Relaxed crystal structures

Ca2La2O5 (Cmcm), relaxed in r2SCAN:
{"group": "Cmcm", "cell": {"a": 3.434, "b": 11.479, "c": 14.361}, "sites": [["La", "4c", 0, 0.5139, 0.25], ["La", "4a", 0, 0, 0], ["Ca", "8f", 0, 0.2617, 0.1142], ["O", "4c", 0, 0.1543, 0.25], ["O", "8f", 0, 0.3609, 0.5492], ["O", "8f", 0, 0.0939, 0.6471]]}
